Relaxed surfaces of Hf6C2N5 (C2/m)

Miller indices refer to the conventional cell with roughly a = 5.6 Å, b = 3.2 Å, c = 16.5 Å, beta = 93.8°. A slab's termination, or an adsorbate's site, needn't be the most stable one. Unless it was free, the lattice is the bulk crystal's, which may come from another functional.

A (001) slab (2 C, 6 Hf and 5 N atoms), relaxed in r2SCAN:
13
Lattice="3.2506 0 0 -1.6163 2.8202 0 0 0 30.3963" pbc="T T F"
N -1.609 2.816 7.591
Hf 0.015 1.875 8.343
C 1.633 0.937 10.05
Hf -1.609 2.816 11.086
N 0.005 1.88 12.686
Hf 1.628 0.94 13.884
N 0 0 15.198
Hf 0.006 1.88 16.513
N 1.629 0.94 17.71
Hf 3.243 0.004 19.31
C 0.001 1.883 20.346
Hf 1.619 0.946 22.054
N 3.244 0.004 22.805
